Relaxed structures from a DFT study of F on C's site next to a vacancy of C in SiC (P63mc)

They can include metastable forms and reference structures, such as a clean host or a free molecule. Learned potentials proposed many of the starting structures, and made any amorphous part.

A periodic cell (C198FSi200, charge -1), relaxed in HSE06:
399
Lattice="15.3642 0 0 -7.6821 13.3058 0 0 0 20.1129" pbc="T T T"
Si 9.227 0.009 -0.001
Si 12.296 0.009 0.001
Si -1.539 2.672 0.004
Si 1.54 2.652 -0.001
Si 4.611 2.662 0.004
Si 7.688 2.677 0.002
Si 10.757 2.682 0.009
Si 0.005 5.313 -0.001
Si 3.073 5.322 0.002
Si 6.145 5.328 0.004
Si -3.082 5.363 0.021
Si 9.225 5.364 0.018
Si 4.606 7.988 -0.001
Si 7.673 7.99 -0.002
Si -4.632 8.118 0.007
Si -2.913 10.513 0.027
Si -6.131 10.623 0.017
Si 6.158 10.649 -0.002
Si -7.674 13.299 0.005
Si -4.586 13.288 0.017
C -1.468 7.915 1.85
C 6.131 0.007 1.893
C 9.214 0.013 1.885
C 12.289 0.01 1.887
C 3.031 0.082 1.898
C -1.543 2.672 1.889
C 1.515 2.681 1.884
C 4.601 2.668 1.893
C 7.687 2.682 1.889
C 10.752 2.69 1.895
C 0.004 5.314 1.884
C 3.067 5.322 1.888
C 6.133 5.321 1.89
C -3.092 5.389 1.906
C 9.222 5.375 1.904
C 1.547 7.983 1.879
C 4.583 7.984 1.884
C 7.593 7.971 1.882
C 9.227 10.529 1.869
C 6.131 10.647 1.882
C 0.042 10.662 1.855
C 3.078 10.651 1.88
C -7.668 13.279 1.891
Si -4.763 8.925 2.304
Si -1.515 9.704 2.302
F -3.5 11.173 2.275
Si -0.002 1.763 2.516
Si 3.034 1.824 2.522
Si 6.152 1.804 2.521
Si 9.222 1.789 2.517
Si 12.286 1.786 2.516
Si 1.525 4.44 2.516
Si 4.603 4.439 2.518
Si -1.55 4.463 2.52
Si 7.684 4.463 2.524
Si 10.753 4.479 2.529
Si 0.026 7.082 2.507
Si 3.065 7.098 2.513
Si 6.105 7.094 2.515
Si 7.668 9.738 2.499
Si 1.545 9.757 2.504
Si 4.604 9.758 2.511
Si -6.117 12.334 2.511
Si -0.003 12.419 2.513
Si 3.071 12.423 2.511
Si 6.144 12.413 2.51
Si -3.053 7.213 2.6
Si 9.139 7.158 2.589
Si -3.13 12.695 2.64
C -4.624 9.653 4.338
C -1.571 9.767 4.278
C 0.001 1.76 4.408
C 3.058 1.784 4.416
C 6.141 1.779 4.413
C 9.214 1.776 4.41
C 12.288 1.772 4.409
C -1.535 4.425 4.412
C 1.528 4.437 4.41
C 4.6 4.434 4.411
C 7.671 4.428 4.416
C 10.75 4.438 4.423
C 0 7.099 4.4
C 3.063 7.095 4.407
C 6.125 7.09 4.411
C 7.663 9.736 4.399
C 1.526 9.758 4.395
C 4.598 9.754 4.405
C -6.134 12.386 4.404
C -0.01 12.425 4.402
C 3.068 12.418 4.404
C 6.142 12.411 4.404
C -3.047 7.066 4.478
C 9.173 7.059 4.48
C -3.08 12.469 4.463
Si -3.12 10.605 4.936
Si 9.214 -0.001 5.024
Si 1.524 2.665 5.034
Si 4.599 2.664 5.034
Si 7.678 2.661 5.033
Si 10.753 2.663 5.031
Si 13.829 2.652 5.026
Si -3.065 5.309 5.049
Si -0.008 5.327 5.027
Si 3.064 5.323 5.029
Si 6.136 5.321 5.033
Si -1.541 7.998 5.005
Si 1.529 7.985 5.022
Si 4.598 7.981 5.029
Si 7.66 7.972 5.048
Si -0.033 10.637 4.976
Si 3.063 10.642 5.021
Si 6.143 10.633 5.021
Si 9.239 10.581 4.975
Si 4.608 13.302 5.024
Si 7.69 13.283 5.017
Si 3.048 0.008 5.053
Si 6.15 0.012 5.057
Si 9.202 5.307 5.056
Si 10.746 7.949 5.051
C 3.06 0.001 6.929
C 6.146 0.002 6.93
C 1.528 2.66 6.92
C 4.604 2.659 6.919
C 7.678 2.656 6.921
C 10.752 2.654 6.92
C 13.826 2.653 6.916
C -0.005 5.323 6.915
C 3.067 5.32 6.916
C 6.14 5.317 6.92
C 9.212 5.305 6.94
C 12.289 5.307 6.933
C -1.534 7.996 6.903
C 1.532 7.984 6.911
C 4.601 7.981 6.917
C 7.667 7.979 6.933
C 10.748 7.961 6.939
C -3.084 10.635 6.864
C -0.017 10.638 6.881
C 3.065 10.642 6.909
C 6.139 10.639 6.911
C 9.218 10.624 6.891
C 1.531 13.303 6.912
C 4.606 13.301 6.912
C 7.682 13.296 6.909
Si 1.526 0.884 7.548
Si 4.602 0.884 7.547
Si 10.753 0.881 7.541
Si 13.828 0.878 7.538
Si -0.007 3.548 7.544
Si 3.066 3.546 7.545
Si 6.142 3.544 7.547
Si -1.542 6.215 7.535
Si 1.531 6.21 7.541
Si 4.604 6.207 7.544
Si -3.081 8.869 7.527
Si -0.006 8.873 7.533
Si 3.066 8.869 7.539
Si 6.138 8.868 7.548
Si 9.215 8.861 7.542
Si -4.616 11.516 7.519
Si -1.552 11.52 7.518
Si 1.523 11.526 7.525
Si 4.605 11.527 7.537
Si 7.687 11.517 7.527
Si 7.681 0.884 7.551
Si 9.216 3.538 7.555
Si 12.29 3.538 7.551
Si 7.677 6.204 7.552
Si 10.751 6.195 7.557
C 1.531 0.885 9.438
C 4.606 0.885 9.437
C 7.681 0.884 9.44
C 10.753 0.882 9.435
C 13.827 0.882 9.433
C -0.003 3.546 9.437
C 3.07 3.545 9.438
C 6.143 3.544 9.44
C 9.217 3.539 9.445
C 12.29 3.54 9.442
C -1.539 6.21 9.431
C 1.534 6.208 9.434
C 4.606 6.207 9.437
C 7.679 6.204 9.443
C 10.753 6.2 9.447
C -3.075 8.87 9.426
C -0.001 8.871 9.428
C 3.07 8.869 9.432
C 6.14 8.869 9.439
C 9.214 8.866 9.437
C -4.611 11.526 9.421
C -1.542 11.526 9.419
C 1.53 11.528 9.423
C 4.607 11.529 9.432
C 7.682 11.526 9.427
Si -1.539 7.985 10.048
Si -3.076 10.641 10.046
Si -0.005 10.643 10.047
Si 3.069 10.643 10.049
Si 9.218 10.64 10.05
Si 1.533 2.658 10.058
Si 4.606 2.658 10.059
Si 7.68 2.657 10.062
Si 10.754 2.655 10.061
Si 13.827 2.655 10.058
Si -0.004 5.321 10.053
Si 3.07 5.32 10.056
Si 6.143 5.319 10.059
Si 9.216 5.316 10.061
Si 12.291 5.318 10.057
Si 1.534 7.983 10.051
Si 4.605 7.982 10.055
Si 7.679 7.982 10.057
Si 10.754 7.98 10.051
Si 6.145 10.643 10.053
Si -4.613 13.299 10.05
Si -1.539 13.299 10.05
Si 1.535 13.301 10.054
Si 4.608 13.302 10.054
Si 7.68 13.299 10.054
C 12.292 -0.001 11.942
C -1.536 2.658 11.945
C 1.537 2.658 11.945
C 4.608 2.658 11.945
C 7.681 2.659 11.947
C 10.755 2.659 11.947
C -3.071 5.319 11.942
C 0 5.319 11.94
C 3.072 5.32 11.942
C 6.144 5.319 11.945
C 9.217 5.319 11.946
C -4.609 7.982 11.938
C -1.535 7.982 11.935
C 1.537 7.982 11.936
C 4.607 7.982 11.94
C 7.681 7.983 11.942
C -6.145 10.645 11.938
C -3.072 10.644 11.935
C 0 10.645 11.935
C 3.073 10.645 11.937
C 6.147 10.645 11.94
C -4.609 13.302 11.938
C -1.536 13.303 11.939
C 1.537 13.304 11.941
C 7.682 13.303 11.942
Si 0 1.771 12.573
Si 3.073 1.768 12.574
Si 6.146 1.772 12.572
Si 9.219 1.773 12.574
Si 12.292 1.772 12.574
Si -1.537 4.433 12.573
Si 1.537 4.432 12.571
Si 4.609 4.433 12.573
Si 7.682 4.434 12.576
Si 10.755 4.434 12.574
Si -3.072 7.095 12.565
Si 0.002 7.094 12.563
Si 3.072 7.095 12.569
Si 6.144 7.095 12.569
Si 9.218 7.095 12.568
Si -4.608 9.757 12.565
Si -1.536 9.757 12.564
Si 1.537 9.757 12.565
Si 4.61 9.757 12.567
Si 7.685 9.758 12.57
Si -6.144 12.417 12.57
Si -3.073 12.417 12.568
Si 0.001 12.417 12.568
Si 3.074 12.418 12.57
Si 6.146 12.418 12.572
C 0.001 1.774 14.465
C 3.076 1.767 14.469
C 6.149 1.775 14.464
C 9.221 1.776 14.465
C 12.292 1.776 14.466
C -1.536 4.436 14.465
C 1.54 4.431 14.462
C 4.611 4.433 14.464
C 7.685 4.437 14.468
C 10.756 4.437 14.465
C -3.07 7.096 14.454
C 0.008 7.092 14.451
C 3.075 7.094 14.459
C 6.144 7.094 14.457
C 9.219 7.096 14.455
C -4.605 9.76 14.455
C -1.531 9.757 14.454
C 1.542 9.757 14.456
C 4.614 9.757 14.458
C 7.689 9.761 14.462
C -6.142 12.422 14.462
C -3.068 12.419 14.459
C 0.004 12.419 14.46
C 3.076 12.42 14.462
C 6.148 12.42 14.463
Si 0.003 0.001 15.087
Si 6.15 0.001 15.083
Si 9.222 0.002 15.084
Si 12.294 0.002 15.087
Si -1.536 2.663 15.089
Si 1.539 2.657 15.088
Si 4.612 2.659 15.087
Si 7.685 2.663 15.089
Si 10.757 2.665 15.09
Si -3.074 5.327 15.088
Si 0.004 5.32 15.081
Si 3.075 5.32 15.084
Si 6.147 5.323 15.086
Si 9.222 5.328 15.091
Si -4.609 7.984 15.073
Si -1.527 7.979 15.069
Si 1.54 7.982 15.079
Si 4.611 7.983 15.081
Si 7.681 7.982 15.076
Si -3.068 10.645 15.078
Si 0.006 10.643 15.078
Si 3.078 10.644 15.08
Si 6.151 10.645 15.084
Si -6.135 10.651 15.087
Si -4.604 13.297 15.096
C -4.611 7.992 16.947
C -1.519 7.973 16.943
C 0.004 0.003 16.971
C 6.153 0.004 16.967
C 9.224 0.006 16.969
C 12.295 0.005 16.972
C -1.537 2.666 16.975
C 1.542 2.655 16.973
C 4.613 2.66 16.973
C 7.688 2.667 16.976
C 10.757 2.67 16.977
C -3.077 5.332 16.975
C 0.007 5.317 16.964
C 3.076 5.32 16.97
C 6.147 5.323 16.971
C 9.224 5.334 16.978
C 1.543 7.982 16.964
C 4.611 7.984 16.966
C 7.675 7.982 16.951
C -3.055 10.643 16.959
C 0.013 10.645 16.961
C 3.083 10.646 16.963
C 6.154 10.648 16.967
C -6.128 10.657 16.971
C -4.599 13.291 16.989
Si 1.545 0.878 17.607
Si 4.615 0.885 17.604
Si 7.687 0.891 17.602
Si 10.76 0.896 17.604
Si 13.833 0.891 17.605
Si 0.005 3.545 17.6
Si 3.076 3.546 17.602
Si 6.148 3.551 17.603
Si 9.223 3.562 17.61
Si 12.292 3.562 17.61
Si -1.53 6.204 17.591
Si 1.54 6.208 17.597
Si 4.611 6.211 17.6
Si 7.683 6.216 17.601
Si 10.756 6.238 17.619
Si -3.056 8.859 17.559
Si 0.006 8.869 17.59
Si 3.077 8.872 17.595
Si 6.148 8.873 17.596
Si 9.208 8.878 17.572
Si -4.576 11.511 17.641
Si -1.522 11.532 17.59
Si 1.55 11.536 17.591
Si 4.619 11.535 17.598
Si 7.694 11.534 17.603
C -3.031 8.822 19.407
C 9.173 8.891 19.425
C 1.552 0.87 19.497
C 4.618 0.887 19.495
C 7.687 0.897 19.498
C 10.76 0.904 19.496
C 13.834 0.896 19.496
C 0.007 3.54 19.489
C 3.075 3.546 19.493
C 6.146 3.552 19.495
C 9.223 3.575 19.503
C 12.289 3.575 19.504
C -1.523 6.187 19.475
C 1.539 6.208 19.488
C 4.608 6.211 19.492
C 7.676 6.216 19.491
C 10.752 6.271 19.528
C 0.009 8.871 19.481
C 3.074 8.875 19.484
C 6.137 8.875 19.485
C -1.489 11.544 19.473
C 1.566 11.544 19.476
C 4.622 11.54 19.487
C 7.699 11.538 19.487
C -4.527 11.479 19.573
Si 6.149 -0.001 20.108
Si -1.524 7.948 20.09
Si 1.541 7.985 20.108
Si 0.039 10.656 20.091
Si 3.089 10.65 20.108

A periodic cell (C198FSi200, charge +1), relaxed in DD-r2SCAN (15.1% exact exchange):
399
Lattice="15.3472 0 0 -7.6736 13.2911 0 0 0 20.0951" pbc="T T T"
Si 12.273 0.003 0
Si 13.817 2.646 -0.001
Si 7.667 2.662 0
Si 3.082 10.635 -0.001
Si 6.159 10.632 0.012
Si -7.663 13.274 0.012
C -4.576 7.93 1.786
Si -4.621 9.756 1.835
C -3.017 10.631 1.787
C 9.181 0.008 1.883
C 12.233 0.026 1.885
C 15.279 0.033 1.894
C 1.522 2.647 1.885
C 4.581 2.638 1.884
C 7.656 2.669 1.887
C 10.722 2.678 1.883
C 13.795 2.669 1.885
C -3.069 5.321 1.877
C 0.003 5.312 1.881
C 3.069 5.317 1.883
C 6.145 5.347 1.884
C 9.201 5.353 1.884
C -1.524 7.968 1.869
C 1.54 7.975 1.881
C 4.608 7.991 1.885
C 7.723 8.103 1.883
C -0.004 10.631 1.877
C 3.051 10.643 1.885
C 6.076 10.675 1.894
C -4.691 13.184 1.883
C -1.57 13.279 1.884
Si 3.032 1.728 2.512
Si -0.025 1.79 2.518
Si 6.121 1.765 2.509
Si 9.19 1.783 2.51
Si 12.253 1.794 2.513
Si -1.54 4.437 2.509
Si 1.537 4.425 2.511
Si 4.6 4.433 2.511
Si 7.671 4.45 2.509
Si 10.734 4.451 2.507
Si -3.059 7.096 2.488
Si 0.009 7.084 2.506
Si 3.075 7.09 2.511
Si 6.159 7.143 2.512
Si 9.226 7.145 2.494
Si -1.536 9.734 2.488
Si 1.526 9.748 2.509
Si 4.576 9.759 2.518
Si -3.109 12.361 2.494
Si -0.023 12.402 2.507
Si 3.039 12.416 2.513
Si 6.074 12.442 2.516
Si 7.635 9.937 2.56
Si -6.323 12.344 2.56
F -5.199 10.089 3.312
C -0.016 1.784 4.409
C 3.058 1.753 4.401
C 6.121 1.757 4.4
C 9.195 1.78 4.401
C 12.26 1.787 4.404
C -1.542 4.444 4.401
C 1.535 4.426 4.402
C 4.604 4.43 4.401
C 7.678 4.453 4.4
C 10.737 4.45 4.399
C -3.067 7.115 4.39
C 0.007 7.085 4.399
C 3.074 7.09 4.402
C 6.15 7.109 4.401
C 9.245 7.174 4.398
C -1.556 9.731 4.39
C 1.52 9.747 4.401
C 4.586 9.755 4.409
C 7.648 9.777 4.445
C -3.125 12.331 4.398
C -6.177 12.413 4.445
C -0.02 12.401 4.399
C 3.047 12.413 4.404
C 6.109 12.423 4.411
Si 9.188 0.007 5.024
Si 12.247 0.018 5.031
Si 1.528 2.656 5.027
Si 4.594 2.654 5.02
Si 7.663 2.664 5.021
Si 10.727 2.673 5.024
Si 13.794 2.672 5.029
Si 0.001 5.315 5.023
Si 3.069 5.317 5.023
Si 6.138 5.327 5.02
Si 12.269 5.328 5.024
Si 9.219 5.351 5.023
Si -1.521 7.967 5.022
Si 1.537 7.974 5.023
Si 4.602 7.982 5.027
Si 7.674 7.994 5.035
Si -0.014 10.635 5.024
Si 3.049 10.642 5.029
Si -4.62 13.281 5.035
Si -1.56 13.265 5.023
Si 15.3 0.027 5.051
Si -4.55 8.012 5.104
Si -3.075 10.567 5.104
Si 6.092 10.66 5.052
Si 9.06 10.718 5.145
C 9.194 0.005 6.906
C 12.262 0.009 6.914
C 15.328 0.008 6.926
C 1.529 2.657 6.909
C 4.595 2.658 6.904
C 7.663 2.664 6.903
C 10.732 2.668 6.906
C 13.802 2.665 6.911
C -3.074 5.325 6.907
C -0.002 5.317 6.907
C 3.067 5.318 6.906
C 6.135 5.324 6.904
C 9.205 5.332 6.905
C -1.536 7.976 6.909
C 1.533 7.976 6.907
C 4.602 7.98 6.909
C 7.673 7.985 6.915
C -0.01 10.633 6.907
C 3.058 10.638 6.911
C 6.122 10.645 6.926
C -4.613 13.286 6.915
C -1.55 13.286 6.905
C -4.599 7.978 6.957
C -3.07 10.627 6.957
C 9.203 10.636 6.961
Si 1.526 0.891 7.546
Si 4.597 0.889 7.54
Si 7.662 0.891 7.533
Si 10.728 0.895 7.539
Si 13.793 0.898 7.55
Si -0.006 3.547 7.539
Si 3.064 3.547 7.538
Si 6.13 3.549 7.533
Si 9.199 3.552 7.533
Si 12.269 3.55 7.539
Si -1.534 6.202 7.539
Si 1.533 6.204 7.537
Si 4.6 6.206 7.538
Si 7.667 6.207 7.54
Si 0 8.861 7.539
Si 3.065 8.865 7.539
Si 6.131 8.866 7.546
Si 1.525 11.524 7.539
Si 4.584 11.53 7.55
Si 10.741 6.197 7.554
Si -3.059 8.855 7.577
Si 9.202 8.851 7.57
Si -4.599 11.529 7.57
Si -1.531 11.523 7.554
Si 7.642 11.537 7.571
C 1.53 0.887 9.432
C 4.6 0.887 9.427
C 7.667 0.889 9.422
C 10.736 0.89 9.427
C 13.804 0.89 9.434
C -0.004 3.544 9.427
C 3.066 3.545 9.426
C 6.134 3.547 9.422
C 9.203 3.548 9.422
C 12.273 3.546 9.427
C -1.536 6.202 9.427
C 1.533 6.203 9.425
C 4.601 6.205 9.426
C 7.67 6.206 9.427
C 10.741 6.2 9.436
C -3.066 8.859 9.449
C 0 8.862 9.427
C 3.068 8.864 9.427
C 6.136 8.864 9.432
C 9.207 8.861 9.444
C -4.606 11.52 9.444
C -1.533 11.522 9.436
C 1.531 11.522 9.427
C 4.597 11.524 9.434
C 7.667 11.523 9.444
Si 9.203 0.003 10.048
Si 4.601 2.661 10.047
Si 7.669 2.661 10.045
Si 10.738 2.662 10.048
Si 0 5.316 10.048
Si 3.067 5.318 10.048
Si 6.135 5.318 10.047
Si 1.535 7.975 10.048
Si 3.067 0.005 10.057
Si 6.137 0.004 10.051
Si 12.27 0.005 10.055
Si 15.341 0.007 10.059
Si 1.531 2.661 10.051
Si 13.808 2.661 10.052
Si -3.069 5.315 10.052
Si 9.204 5.316 10.051
Si -4.603 7.971 10.06
Si -1.529 7.971 10.056
Si 4.6 7.976 10.051
Si 7.668 7.974 10.057
Si -3.066 10.634 10.06
Si 0.002 10.633 10.052
Si 3.065 10.635 10.052
Si 6.129 10.635 10.059
Si 9.205 10.635 10.062
C -0.002 0.001 11.937
C 3.069 0.002 11.934
C 6.139 0.002 11.931
C 9.207 0.001 11.93
C 12.276 0.001 11.936
C -1.535 2.657 11.934
C 1.533 2.658 11.933
C 4.604 2.659 11.929
C 7.673 2.659 11.927
C 10.742 2.659 11.93
C -3.067 5.314 11.932
C 0.002 5.315 11.93
C 3.07 5.316 11.931
C 6.138 5.316 11.929
C 9.207 5.315 11.931
C -4.603 7.972 11.936
C -1.529 7.971 11.933
C 1.537 7.974 11.93
C 4.604 7.976 11.933
C 7.672 7.974 11.934
C -6.139 10.633 11.937
C -3.066 10.633 11.936
C 0.004 10.632 11.932
C 3.07 10.633 11.934
C 6.137 10.634 11.937
Si 0 1.771 12.566
Si 3.07 1.776 12.559
Si 6.139 1.774 12.558
Si 9.207 1.773 12.559
Si 12.277 1.773 12.563
Si -1.531 4.428 12.56
Si 1.537 4.429 12.561
Si 4.604 4.43 12.56
Si 7.672 4.429 12.558
Si 10.743 4.429 12.559
Si -3.064 7.085 12.557
Si 0.006 7.085 12.56
Si 3.071 7.088 12.561
Si 6.136 7.086 12.559
Si 9.208 7.086 12.559
Si -4.602 9.745 12.559
Si -1.529 9.744 12.557
Si 1.539 9.745 12.56
Si 4.605 9.747 12.566
Si 7.672 9.746 12.563
Si -6.139 12.407 12.563
Si -3.067 12.407 12.559
Si 0.001 12.406 12.559
Si 3.068 12.406 12.563
Si 6.138 12.406 12.567
C 3.072 1.775 14.445
C 6.14 1.774 14.446
C 9.209 1.772 14.449
C -1.527 4.424 14.447
C 1.539 4.427 14.45
C 4.607 4.429 14.45
C 7.673 4.428 14.446
C 10.745 4.428 14.447
C -3.06 7.082 14.441
C 0.009 7.083 14.447
C 3.075 7.086 14.45
C 6.138 7.085 14.445
C 9.21 7.085 14.443
C -4.598 9.743 14.443
C -1.524 9.742 14.441
C 1.544 9.744 14.447
C 7.676 9.745 14.448
C -6.136 12.404 14.448
C -3.065 12.406 14.443
C 0.003 12.404 14.447
C 0.004 1.765 14.457
C 12.279 1.771 14.452
C 4.612 9.747 14.457
C 3.072 12.404 14.452
C 6.142 12.403 14.457
Si 3.073 0.004 15.059
Si 6.142 0.003 15.063
Si 9.21 0 15.07
Si 12.28 -0.001 15.074
Si -1.531 2.653 15.072
Si 1.538 2.656 15.072
Si 4.607 2.658 15.07
Si 7.674 2.658 15.069
Si 10.744 2.657 15.07
Si -3.061 5.309 15.061
Si 0.006 5.312 15.069
Si 3.073 5.314 15.071
Si 6.14 5.315 15.07
Si 9.208 5.313 15.063
Si -4.595 7.966 15.051
Si -1.524 7.969 15.06
Si 1.542 7.972 15.069
Si 4.608 7.973 15.072
Si 7.672 7.969 15.059
Si -6.134 10.63 15.06
Si -3.058 10.63 15.051
Si 0.011 10.63 15.061
Si 3.076 10.632 15.072
Si 6.148 10.633 15.08
Si -7.669 13.283 15.08
C 3.074 0.006 16.935
C 6.143 0.005 16.945
C -3.057 5.303 16.941
C 9.206 5.311 16.945
C -4.589 7.958 16.928
C -1.52 7.966 16.941
C 7.671 7.968 16.935
C -6.121 10.623 16.939
C -3.047 10.628 16.928
C 0.018 10.628 16.941
C 9.211 0 16.955
C -1.528 2.648 16.957
C 1.539 2.653 16.956
C 4.607 2.656 16.956
C 7.674 2.658 16.955
C 10.744 2.656 16.955
C 0.008 5.31 16.953
C 3.074 5.314 16.955
C 6.142 5.315 16.956
C 1.544 7.971 16.953
C 4.611 7.974 16.956
C 3.082 10.632 16.957
C 6.158 10.634 16.973
C -7.665 13.274 16.973
C 4.608 13.289 16.958
Si 10.752 6.179 17.549
Si 9.217 8.839 17.532
Si -3.055 8.853 17.546
Si -4.581 11.523 17.532
Si -1.51 11.523 17.55
Si 1.54 0.881 17.582
Si 4.605 0.883 17.579
Si 7.675 0.888 17.581
Si 10.745 0.885 17.582
Si 13.819 0.876 17.588
Si 0.004 3.538 17.582
Si 3.072 3.542 17.583
Si 6.139 3.544 17.584
Si 9.208 3.542 17.581
Si 12.284 3.534 17.579
Si -1.527 6.195 17.572
Si 1.541 6.199 17.581
Si 4.608 6.202 17.583
Si 7.676 6.204 17.579
Si 0.011 8.858 17.572
Si 3.077 8.86 17.582
Si 6.146 8.859 17.582
Si 1.547 11.519 17.579
Si 4.616 11.519 17.588
Si 7.71 11.498 17.611
C 10.758 6.151 19.43
C 9.231 8.798 19.393
C -3.054 8.852 19.434
C -4.539 11.531 19.393
C -1.482 11.532 19.43
C 1.536 0.876 19.476
C 4.597 0.88 19.477
C 7.67 0.891 19.474
C 10.74 0.888 19.474
C 13.821 0.867 19.479
C 0.002 3.536 19.474
C 3.067 3.541 19.475
C 6.134 3.547 19.478
C 9.202 3.545 19.474
C 12.284 3.528 19.47
C -1.528 6.194 19.465
C 1.539 6.2 19.472
C 4.606 6.206 19.475
C 7.675 6.212 19.477
C 0.011 8.859 19.465
C 3.077 8.863 19.474
C 6.148 8.865 19.476
C 1.552 11.521 19.471
C 4.625 11.521 19.478
C 7.758 11.47 19.549
Si 10.762 7.902 19.994
Si -2.998 10.653 19.994
Si 6.138 0.001 20.087
Si 9.204 0.003 20.092
Si 1.535 2.65 20.093
Si 4.598 2.654 20.093
Si 10.738 2.66 20.092
Si -3.057 5.297 20.083
Si 0.006 5.31 20.09
Si 3.072 5.315 20.092
Si 6.14 5.324 20.093
Si 9.207 5.317 20.087
Si -1.521 7.967 20.075
Si 1.543 7.973 20.09
Si 4.611 7.979 20.093
Si 7.69 7.995 20.08
Si -5.963 10.531 20.066
Si 0.023 10.631 20.083
Si -4.613 13.267 20.08
